Relaxed structures from a DFT study of W substituting for Ti at the (131) twin boundary in C54 TiSi2

They can include metastable forms and reference structures, such as a clean host or a free molecule. Learned potentials proposed many of the starting structures, and made any amorphous part.

A periodic cell (Si96Ti47W), relaxed in r2SCAN with the first 24 atoms held:
144
Lattice="6.2638 7.4844 0 -3.5063 7.4844 0 0 0 27.4326" pbc="T T T"
Ti 1.402 2.964 0.413
Si 0.336 5.353 0.404
Si -0.906 8.06 0.448
Si 3.979 8.061 0.448
Ti 2.78 10.448 0.413
Si 1.715 12.837 0.404
Si 0.205 0.773 0.925
Si 1.583 8.257 0.925
Ti -2.142 5.871 0.962
Ti 2.743 5.87 0.962
Si -1.057 3.393 1.124
Si 0.322 10.877 1.124
Si 1.327 4.375 25.55
Ti 0.109 6.912 25.626
Ti 4.994 6.912 25.626
Si 2.706 11.86 25.55
Si -0.995 9.371 25.68
Si 3.89 9.371 25.68
Si -2.344 6.435 25.895
Si 2.541 6.435 25.895
Si 0.037 1.687 26.008
Si 1.417 9.171 26.008
Ti -1.098 4.062 26.09
Ti 0.281 11.545 26.09
Ti 0.256 6.971 2.621
Ti 5.141 6.972 2.621
Si 1.457 4.499 2.73
Si -0.918 9.43 2.665
Si 3.965 9.43 2.665
Si 2.835 11.984 2.729
Ti 0.154 2.374 3.223
Si -0.991 4.832 3.222
Si 3.894 4.832 3.225
Ti 1.533 9.859 3.227
Si -2.191 7.367 3.286
Si 2.694 7.366 3.288
Ti 2.616 3.517 4.984
Si 1.439 5.992 4.959
Si 0.285 8.518 5.001
Si 5.167 8.518 4.999
Ti 3.992 10.999 4.978
Si 2.815 13.477 4.955
Ti -1.005 6.385 5.524
Ti 3.878 6.385 5.53
Si -2.162 8.856 5.492
Si 2.723 8.859 5.5
Si 0.172 3.902 5.553
Si 1.554 11.388 5.562
Si -1.098 2.5 7.195
Ti -3.43 7.511 7.248
Ti 1.466 7.51 7.25
Si 0.29 9.983 7.203
Si -2.263 5.03 7.267
Si 2.626 5.042 7.29
Ti 1.349 2.9 7.803
Si 0.18 5.384 7.777
Si -0.981 7.9 7.833
Ti 2.727 10.386 7.831
Si 1.557 12.87 7.79
Si 3.9 7.906 7.856
Si 0.06 1.553 9.513
Ti -1.094 4.036 9.502
Si -2.255 6.5 9.48
Si 2.639 6.516 9.52
Ti 0.292 11.521 9.512
Si 1.459 9.027 9.553
Si -0.988 9.395 9.984
Si 1.359 4.42 10.095
Ti 0.184 6.899 10.14
Si 3.903 9.393 10.079
Si 2.73 11.914 10.131
Ti 5.082 6.907 10.169
Si 0.069 3.093 11.738
W -2.168 8.036 11.706
Si 1.442 10.585 11.812
Si -1.109 5.578 11.914
Ti 2.71 8.047 11.875
Si 3.778 5.59 11.96
Si 1.359 5.809 12.303
Si 0.255 8.523 12.265
Si 5.21 8.523 12.349
Si 2.758 13.314 12.322
Ti 2.475 3.402 12.385
Ti 3.88 10.903 12.382
Si 0.939 1.92 13.993
Ti -0.047 4.484 14.099
Si -1.341 6.978 14.099
Si 2.371 9.586 14.098
Ti 1.336 12 14.128
Si 3.6 6.898 14.167
Si 1.089 6.703 14.651
Si 2.391 4.03 14.847
Ti -0.022 9.102 14.755
Ti 4.809 9.085 14.783
Si 2.483 14.16 14.757
Si 3.784 11.542 14.86
Ti 2.46 7.989 16.345
Si -1.237 5.54 16.365
Si 3.646 5.516 16.372
Ti -2.414 7.997 16.366
Si -0.105 2.978 16.452
Si 1.28 10.474 16.47
Ti 1.194 5.105 16.946
Si 0.033 7.59 17.034
Si 4.913 7.583 17.049
Si -1.158 10.137 16.964
Si 3.719 10.132 16.97
Ti 2.582 12.594 16.971
Si -0.068 1.497 18.693
Ti -1.242 3.97 18.71
Si -2.415 6.449 18.74
Si 2.467 6.442 18.727
Si 1.314 8.976 18.696
Ti 0.135 11.448 18.718
Si 0.032 6.114 19.231
Si 4.915 6.112 19.238
Si 1.197 3.586 19.295
Ti -1.127 8.588 19.269
Ti 3.754 8.582 19.274
Si 2.58 11.07 19.3
Si 2.485 4.988 20.935
Si 3.864 12.473 20.938
Ti 1.31 7.456 20.988
Ti 6.193 7.458 20.989
Si 0.146 9.93 21.023
Si 5.031 9.932 21.018
Si 1.214 2.104 21.527
Si 2.594 9.586 21.528
Ti 0.046 4.589 21.556
Si -1.13 7.067 21.59
Si 3.754 7.064 21.593
Ti 1.425 12.071 21.559
Ti 2.494 3.458 23.248
Ti 3.873 10.943 23.249
Si 1.342 5.945 23.28
Si 0.147 8.46 23.253
Si 5.032 8.462 23.252
Si 2.721 13.429 23.28
Si 0.049 3.072 23.841
Si -1.088 5.588 23.777
Si 3.796 5.588 23.778
Si 1.428 10.556 23.842
Ti -2.289 8.085 23.871
Ti 2.597 8.084 23.871

A slab (Si96Ti47W), relaxed in r2SCAN with the first 24 atoms held:
144
Lattice="6.2638 7.4844 0 -3.5063 7.4844 0 0 0 38.73" pbc="T T F"
Si 1.315 4.378 17.936
Si 2.694 11.862 17.936
Ti 0.093 6.913 18.009
Ti 4.978 6.913 18.009
Si -1.007 9.375 18.069
Si 3.877 9.375 18.069
Si -2.359 6.437 18.291
Si 2.526 6.437 18.291
Si 0.026 1.689 18.4
Si 1.405 9.173 18.4
Ti -1.11 4.064 18.481
Ti 0.269 11.548 18.481
Ti 1.395 2.971 20.236
Si 0.334 5.364 20.227
Ti 2.774 10.455 20.236
Si 1.713 12.848 20.227
Si -0.907 8.068 20.274
Si 3.978 8.069 20.274
Si 0.205 0.783 20.758
Ti -2.143 5.876 20.789
Ti 2.742 5.876 20.789
Si 1.584 8.267 20.758
Si -1.062 3.403 20.951
Si 0.317 10.887 20.951
Si 1.091 1.936 6.496
Ti -0.035 4.476 6.539
Si -1.268 6.989 6.534
Si 3.616 6.989 6.534
Si 2.47 9.42 6.496
Ti 1.343 11.96 6.539
Si 1.171 6.692 7.026
Si 2.55 14.175 7.026
Si 2.393 4.011 7.105
Ti 0.052 9.142 7.096
Ti 4.937 9.141 7.096
Si 3.771 11.496 7.105
Si -1.224 5.549 8.695
Si 3.661 5.549 8.695
Si -0.028 2.968 8.813
Ti -2.41 7.976 8.791
Ti 2.475 7.976 8.791
Si 1.351 10.452 8.813
Ti 1.214 5.13 9.306
Si -1.109 10.135 9.293
Si 3.776 10.135 9.293
Ti 2.593 12.614 9.306
Si 0.036 7.598 9.37
Si 4.921 7.598 9.37
Si -0.064 1.495 11.052
Ti -1.228 3.973 11.074
Si -2.405 6.454 11.096
Si 2.48 6.454 11.096
Si 1.315 8.979 11.052
Ti 0.15 11.458 11.074
Si 0.041 6.115 11.611
Si 4.926 6.115 11.611
Ti -1.123 8.591 11.649
Ti 3.762 8.591 11.649
Si 1.214 3.588 11.653
Si 2.593 11.073 11.653
Si 2.489 4.988 13.308
Si 3.868 12.472 13.308
Ti 1.313 7.462 13.361
Ti 6.198 7.462 13.361
Si 0.149 9.936 13.394
Si 5.034 9.935 13.394
Si 1.215 2.11 13.899
Ti 0.05 4.591 13.931
Si 2.594 9.594 13.899
Ti 1.429 12.076 13.931
Si -1.128 7.067 13.967
Si 3.757 7.067 13.966
Ti 2.49 3.461 15.626
Si 0.142 8.467 15.632
Si 5.027 8.467 15.631
Ti 3.869 10.946 15.626
Si 1.338 5.949 15.658
Si 2.717 13.433 15.658
Si 0.043 3.076 16.224
Si -1.095 5.59 16.16
Si 3.789 5.591 16.16
Si 1.422 10.56 16.224
Ti -2.294 8.087 16.256
Ti 2.591 8.087 16.256
Ti 0.247 6.984 22.455
Ti 5.131 6.984 22.454
Si -0.93 9.443 22.5
Si 3.954 9.442 22.499
Si 1.446 4.512 22.565
Si 2.824 11.997 22.564
Ti 0.141 2.383 23.058
Si -1.003 4.84 23.059
Si 3.882 4.841 23.062
Si -2.202 7.375 23.121
Si 2.683 7.376 23.124
Ti 1.521 9.868 23.061
Ti 2.596 3.526 24.824
Si 1.421 5.994 24.792
Si 0.266 8.529 24.841
Si 5.149 8.531 24.842
Ti 3.972 11.01 24.823
Si 2.797 13.481 24.792
Si -2.181 8.863 25.335
Si 2.703 8.866 25.344
Si 0.153 3.911 25.407
Ti -1.024 6.394 25.373
Ti 3.861 6.395 25.38
Si 1.534 11.397 25.415
Si -1.121 2.516 27.066
Si -2.294 5.039 27.113
Si 2.592 5.047 27.13
Ti -3.462 7.519 27.081
Ti 1.431 7.518 27.082
Si 0.265 10.001 27.065
Ti 1.326 2.905 27.649
Si 0.15 5.381 27.631
Si 1.522 12.873 27.65
Si -1.016 7.909 27.671
Si 3.866 7.917 27.697
Ti 2.705 10.392 27.68
Si 0.053 1.594 29.416
Ti -1.12 4.076 29.43
Si -2.3 6.533 29.358
Si 2.597 6.534 29.373
Ti 0.257 11.547 29.446
Si 1.449 9.058 29.459
Si -0.988 9.375 29.838
Ti 0.14 6.904 29.923
Si 3.908 9.386 29.938
Si 1.328 4.475 30.031
Ti 5.037 6.917 29.961
Si 2.703 11.966 30.043
W -2.3 8.064 31.508
Si 1.433 10.418 31.646
Si 0.076 2.943 31.676
Si 3.731 5.644 31.735
Ti 2.596 8.073 31.669
Si -1.152 5.675 31.751
Ti 2.514 3.382 32.184
Si 1.275 5.904 32.2
Si 5.052 8.424 32.249
Ti 3.91 10.923 32.191
Si 2.714 13.404 32.197
Si 0.072 8.286 32.254

A slab (Si96Ti47W), relaxed in r2SCAN with the first 24 atoms held:
144
Lattice="6.2638 7.4844 0 -3.5063 7.4844 0 0 0 38.73" pbc="T T F"
Si 1.315 4.378 17.936
Si 2.694 11.862 17.936
Ti 0.093 6.913 18.009
Ti 4.978 6.913 18.009
Si -1.007 9.375 18.069
Si 3.877 9.375 18.069
Si -2.359 6.437 18.291
Si 2.526 6.437 18.291
Si 0.026 1.689 18.4
Si 1.405 9.173 18.4
Ti -1.11 4.064 18.481
Ti 0.269 11.548 18.481
Ti 1.395 2.971 20.236
Si 0.334 5.364 20.227
Ti 2.774 10.455 20.236
Si 1.713 12.848 20.227
Si -0.907 8.068 20.274
Si 3.978 8.069 20.274
Si 0.205 0.783 20.758
Ti -2.143 5.876 20.789
Ti 2.742 5.876 20.789
Si 1.584 8.267 20.758
Si -1.062 3.403 20.951
Si 0.317 10.887 20.951
Si 1.093 1.937 6.498
Ti -0.034 4.476 6.541
Si -1.267 6.99 6.535
Si 3.618 6.99 6.536
Si 2.472 9.42 6.498
Ti 1.345 11.961 6.541
Si 1.173 6.692 7.028
Si 2.552 14.176 7.028
Si 2.395 4.012 7.106
Ti 0.054 9.142 7.097
Ti 4.939 9.142 7.097
Si 3.773 11.496 7.107
Si -1.223 5.549 8.696
Si 3.662 5.549 8.697
Si -0.026 2.969 8.814
Ti -2.409 7.976 8.792
Ti 2.476 7.976 8.793
Si 1.352 10.453 8.815
Ti 1.216 5.131 9.307
Si -1.107 10.135 9.294
Si 3.778 10.135 9.294
Ti 2.595 12.615 9.307
Si 0.038 7.598 9.371
Si 4.923 7.598 9.371
Si -0.063 1.495 11.053
Ti -1.227 3.974 11.075
Si -2.403 6.455 11.097
Si 2.482 6.455 11.097
Si 1.316 8.98 11.053
Ti 0.152 11.458 11.075
Si 0.042 6.115 11.612
Si 4.927 6.116 11.612
Si 1.215 3.589 11.655
Ti -1.122 8.592 11.65
Ti 3.763 8.592 11.65
Si 2.594 11.073 11.655
Si 2.49 4.988 13.309
Si 3.869 12.472 13.309
Ti 1.314 7.462 13.362
Ti 6.199 7.462 13.362
Si 0.15 9.936 13.395
Si 5.035 9.936 13.395
Si 1.216 2.11 13.899
Ti 0.051 4.591 13.931
Si 2.595 9.595 13.899
Ti 1.429 12.076 13.931
Si -1.127 7.068 13.967
Si 3.758 7.067 13.967
Ti 2.49 3.461 15.627
Si 0.143 8.467 15.632
Si 5.028 8.467 15.632
Ti 3.869 10.946 15.626
Si 1.339 5.949 15.658
Si 2.718 13.434 15.658
Si 0.044 3.076 16.224
Si -1.095 5.591 16.16
Si 3.79 5.591 16.16
Si 1.423 10.56 16.224
Ti -2.293 8.087 16.256
Ti 2.592 8.087 16.256
Ti 0.246 6.983 22.454
Ti 5.132 6.985 22.455
Si -0.93 9.442 22.497
Si 3.954 9.443 22.498
Si 1.445 4.512 22.564
Si 2.824 11.997 22.565
Ti 0.141 2.384 23.06
Si -1.003 4.84 23.061
Si 3.881 4.842 23.059
Si -2.202 7.376 23.123
Si 2.683 7.376 23.12
Ti 1.52 9.868 23.061
Ti 2.594 3.529 24.826
Si 1.421 5.997 24.791
Si 0.264 8.53 24.841
Si 5.153 8.531 24.838
Ti 3.972 11.011 24.828
Si 2.801 13.48 24.788
Si -2.181 8.864 25.335
Si 2.7 8.863 25.331
Si 0.155 3.913 25.409
Ti -1.02 6.391 25.371
Ti 3.865 6.395 25.378
Si 1.531 11.389 25.396
Si -1.116 2.524 27.072
Si 2.587 5.046 27.13
Si -2.291 5.054 27.122
Ti -3.461 7.521 27.087
Ti 1.427 7.519 27.079
Si 0.261 9.999 27.064
Si 0.146 5.381 27.638
Si 1.525 12.868 27.63
Ti 1.326 2.901 27.657
Si -1.02 7.919 27.678
Si 3.863 7.929 27.662
Ti 2.702 10.396 27.655
Si -2.288 6.508 29.337
Si 2.585 6.528 29.322
Ti -1.124 4.071 29.446
Si 1.434 9.077 29.43
Ti 0.258 11.561 29.433
Si 0.06 1.617 29.464
W 5.032 6.921 29.897
Si -0.981 9.392 29.916
Si 3.887 9.392 29.889
Ti 0.145 6.915 29.95
Si 2.703 11.965 30.02
Si 1.33 4.49 30.06
Ti -2.286 8.079 31.609
Ti 2.599 8.1 31.611
Si 1.435 10.435 31.637
Si 0.069 2.933 31.658
Si -1.165 5.646 31.744
Si 3.74 5.731 31.786
Ti 2.528 3.44 32.191
Si 1.31 5.934 32.213
Si 5.027 8.275 32.223
Si 0.124 8.363 32.234
Ti 3.902 10.894 32.166
Si 2.658 13.435 32.186

A slab (Si96Ti47W), relaxed in r2SCAN with the first 24 atoms held:
144
Lattice="6.2638 7.4844 0 -3.5063 7.4844 0 0 0 38.73" pbc="T T F"
Si 1.315 4.378 17.936
Si 2.694 11.862 17.936
Ti 0.093 6.913 18.009
Ti 4.978 6.913 18.009
Si -1.007 9.375 18.069
Si 3.877 9.375 18.069
Si -2.359 6.437 18.291
Si 2.526 6.437 18.291
Si 0.026 1.689 18.4
Si 1.405 9.173 18.4
Ti -1.11 4.064 18.481
Ti 0.269 11.548 18.481
Ti 1.395 2.971 20.236
Si 0.334 5.364 20.227
Ti 2.774 10.455 20.236
Si 1.713 12.848 20.227
Si -0.907 8.068 20.274
Si 3.978 8.069 20.274
Si 0.205 0.783 20.758
Ti -2.143 5.876 20.789
Ti 2.742 5.876 20.789
Si 1.584 8.267 20.758
Si -1.062 3.403 20.951
Si 0.317 10.887 20.951
Si 1.094 1.937 6.497
Ti -0.033 4.477 6.54
Si -1.266 6.99 6.535
Si 3.619 6.99 6.535
Si 2.472 9.421 6.497
Ti 1.346 11.961 6.54
Si 1.173 6.692 7.028
Si 2.552 14.176 7.028
Si 2.395 4.012 7.106
Ti 0.054 9.142 7.097
Ti 4.939 9.142 7.097
Si 3.774 11.497 7.106
Si -1.222 5.55 8.696
Si 3.663 5.55 8.696
Si -0.026 2.969 8.814
Ti -2.408 7.977 8.792
Ti 2.477 7.977 8.792
Si 1.353 10.453 8.814
Ti 1.216 5.131 9.307
Si -1.107 10.136 9.294
Si 3.778 10.136 9.294
Ti 2.595 12.615 9.307
Si 0.038 7.599 9.37
Si 4.923 7.599 9.37
Si -0.062 1.496 11.053
Ti -1.227 3.974 11.075
Si -2.403 6.455 11.096
Si 2.482 6.455 11.097
Si 1.316 8.98 11.053
Ti 0.152 11.458 11.075
Si 0.042 6.116 11.612
Si 4.928 6.116 11.612
Ti -1.122 8.592 11.65
Ti 3.763 8.592 11.65
Si 1.216 3.589 11.654
Si 2.594 11.073 11.654
Si 2.49 4.988 13.309
Si 3.869 12.472 13.309
Ti 1.315 7.462 13.362
Ti 6.199 7.462 13.362
Si 0.15 9.936 13.395
Si 5.035 9.936 13.395
Si 1.216 2.11 13.899
Ti 0.051 4.592 13.931
Si 2.595 9.595 13.899
Ti 1.43 12.076 13.931
Si -1.127 7.068 13.967
Si 3.758 7.068 13.967
Ti 2.49 3.462 15.627
Si 0.143 8.468 15.632
Si 5.028 8.468 15.632
Ti 3.869 10.946 15.627
Si 1.339 5.949 15.658
Si 2.718 13.434 15.658
Si 0.044 3.076 16.224
Si -1.095 5.591 16.16
Si 3.79 5.591 16.16
Si 1.423 10.56 16.224
Ti -2.293 8.088 16.256
Ti 2.592 8.088 16.256
Ti 0.247 6.985 22.457
Ti 5.132 6.984 22.456
Si -0.931 9.444 22.499
Si 3.954 9.443 22.499
Si 1.444 4.513 22.566
Si 2.823 11.998 22.563
Ti 0.14 2.384 23.06
Si -1.004 4.842 23.058
Si 3.879 4.841 23.061
Si -2.201 7.378 23.121
Si 2.685 7.376 23.12
Ti 1.52 9.87 23.062
Ti 2.591 3.528 24.834
Si 1.421 5.998 24.785
Si 0.267 8.524 24.831
Si 5.152 8.529 24.842
Ti 3.974 11.009 24.821
Si 2.801 13.48 24.785
Si -2.184 8.862 25.336
Si 2.707 8.863 25.334
Si 0.149 3.913 25.406
Ti -1.022 6.397 25.38
Ti 3.863 6.391 25.378
Si 1.536 11.4 25.408
Si -1.111 2.52 27.064
Si -2.288 5.047 27.125
Si 2.588 5.054 27.121
Ti -3.457 7.523 27.081
Ti 1.433 7.529 27.08
Si 0.266 10.003 27.066
Si 0.153 5.394 27.643
Si 1.524 12.867 27.603
Ti 1.336 2.911 27.655
Si -1.019 7.922 27.687
Si 3.873 7.921 27.678
Ti 2.705 10.394 27.65
Si 0.066 1.601 29.433
Ti -1.121 4.069 29.421
Si -2.297 6.541 29.361
Si 2.594 6.54 29.351
Si 1.453 9.072 29.428
W 0.259 11.552 29.398
Ti 0.153 6.922 29.941
Ti 5.027 6.92 29.946
Si -0.969 9.367 29.891
Si 3.903 9.404 29.913
Si 1.328 4.518 30.06
Si 2.703 11.99 30.068
Si 0.057 2.953 31.641
Ti -2.282 8.092 31.64
Ti 2.603 8.068 31.608
Si 1.423 10.447 31.621
Si -1.158 5.647 31.7
Si 3.726 5.599 31.693
Ti 2.513 3.417 32.181
Si 1.301 5.916 32.208
Si 0.144 8.409 32.212
Si 5.01 8.385 32.228
Ti 3.887 10.921 32.194
Si 2.674 13.409 32.198

A slab (Si96Ti47W), relaxed in r2SCAN with the first 24 atoms held:
144
Lattice="6.2638 7.4844 0 -3.5063 7.4844 0 0 0 38.73" pbc="T T F"
Si 1.315 4.378 17.936
Si 2.694 11.862 17.936
Ti 0.093 6.913 18.009
Ti 4.978 6.913 18.009
Si -1.007 9.375 18.069
Si 3.877 9.375 18.069
Si -2.359 6.437 18.291
Si 2.526 6.437 18.291
Si 0.026 1.689 18.4
Si 1.405 9.173 18.4
Ti -1.11 4.064 18.481
Ti 0.269 11.548 18.481
Ti 1.395 2.971 20.236
Si 0.334 5.364 20.227
Ti 2.774 10.455 20.236
Si 1.713 12.848 20.227
Si -0.907 8.068 20.274
Si 3.978 8.069 20.274
Si 0.205 0.783 20.758
Ti -2.143 5.876 20.789
Ti 2.742 5.876 20.789
Si 1.584 8.267 20.758
Si -1.062 3.403 20.951
Si 0.317 10.887 20.951
Si 1.104 1.946 6.489
Ti -0.014 4.481 6.516
Si 3.69 6.879 6.536
Si -1.239 6.997 6.492
Si 2.466 9.594 6.495
W 1.366 12.004 6.819
Si 1.191 6.68 7.006
Si 3.805 11.545 6.99
Si 2.593 14.178 6.969
Si 2.421 4.019 7.079
Ti 0.07 9.147 7.111
Ti 4.928 9.124 7.067
Si -1.214 5.548 8.683
Ti 2.478 7.998 8.745
Si -0.037 2.967 8.789
Si 3.639 5.555 8.769
Ti -2.401 7.976 8.778
Si 1.345 10.445 8.872
Ti 1.207 5.123 9.319
Si -1.116 10.142 9.293
Si 3.787 10.138 9.287
Ti 2.588 12.616 9.283
Si 0.047 7.588 9.365
Si 4.924 7.61 9.356
Si -0.062 1.494 11.041
Ti -1.222 3.975 11.072
Si -2.403 6.458 11.092
Si 2.472 6.461 11.105
Si 1.32 8.968 11.069
Ti 0.151 11.452 11.091
Si 0.04 6.12 11.61
Si 4.918 6.122 11.609
Ti -1.12 8.595 11.644
Ti 3.767 8.593 11.643
Si 1.211 3.586 11.653
Si 2.599 11.068 11.656
Si 2.489 4.989 13.313
Si 3.867 12.477 13.305
Ti 1.314 7.46 13.367
Ti 6.2 7.462 13.358
Si 0.149 9.934 13.4
Si 5.035 9.937 13.39
Si 1.217 2.109 13.899
Ti 0.048 4.594 13.93
Si 2.596 9.595 13.897
Ti 1.43 12.076 13.93
Si -1.129 7.068 13.965
Si 3.759 7.069 13.964
Ti 2.491 3.46 15.627
Si 0.142 8.466 15.635
Si 5.028 8.467 15.631
Ti 3.87 10.946 15.625
Si 1.339 5.948 15.659
Si 2.716 13.434 15.657
Si 0.044 3.075 16.224
Si -1.095 5.591 16.159
Si 3.789 5.59 16.161
Si 1.424 10.559 16.223
Ti -2.294 8.087 16.256
Ti 2.592 8.087 16.256
Ti 0.247 6.984 22.454
Ti 5.132 6.984 22.455
Si -0.931 9.443 22.499
Si 3.955 9.443 22.499
Si 1.446 4.512 22.565
Si 2.825 11.996 22.565
Ti 0.142 2.383 23.061
Si -1.002 4.841 23.061
Si 3.883 4.841 23.061
Si -2.202 7.376 23.122
Si 2.683 7.376 23.123
Ti 1.521 9.867 23.061
Ti 2.594 3.526 24.824
Si 1.421 5.994 24.792
Si 0.266 8.53 24.841
Si 5.151 8.53 24.842
Ti 3.973 11.01 24.824
Si 2.8 13.478 24.792
Si -2.18 8.864 25.34
Si 2.705 8.864 25.339
Si 0.153 3.91 25.412
Ti -1.021 6.393 25.377
Ti 3.864 6.393 25.377
Si 1.532 11.394 25.411
Si -1.116 2.517 27.072
Si -2.292 5.046 27.125
Si 2.593 5.046 27.125
Ti -3.456 7.523 27.082
Ti 1.429 7.523 27.082
Si 0.263 10.002 27.072
Si 0.149 5.388 27.642
Si 1.528 12.872 27.642
Ti 1.329 2.905 27.659
Si -1.016 7.914 27.689
Si 3.868 7.914 27.689
Ti 2.708 10.389 27.659
Si 0.066 1.582 29.441
Ti -1.115 4.065 29.435
Si -2.295 6.533 29.37
Si 2.59 6.533 29.37
Si 1.444 9.067 29.442
Ti 0.264 11.549 29.435
Ti 0.144 6.907 29.94
Ti 5.029 6.907 29.94
Si -0.979 9.384 29.92
Si 3.906 9.384 29.92
Si 1.332 4.483 30.04
Si 2.711 11.967 30.04
Si 0.065 2.945 31.633
Ti -2.279 8.08 31.645
Ti 2.606 8.08 31.645
Si 1.444 10.43 31.633
Si -1.158 5.633 31.718
Si 3.727 5.633 31.718
Ti 2.522 3.411 32.198
Si 1.284 5.926 32.206
Si 0.141 8.348 32.238
Si 5.026 8.348 32.238
Ti 3.901 10.895 32.198
Si 2.663 13.41 32.206
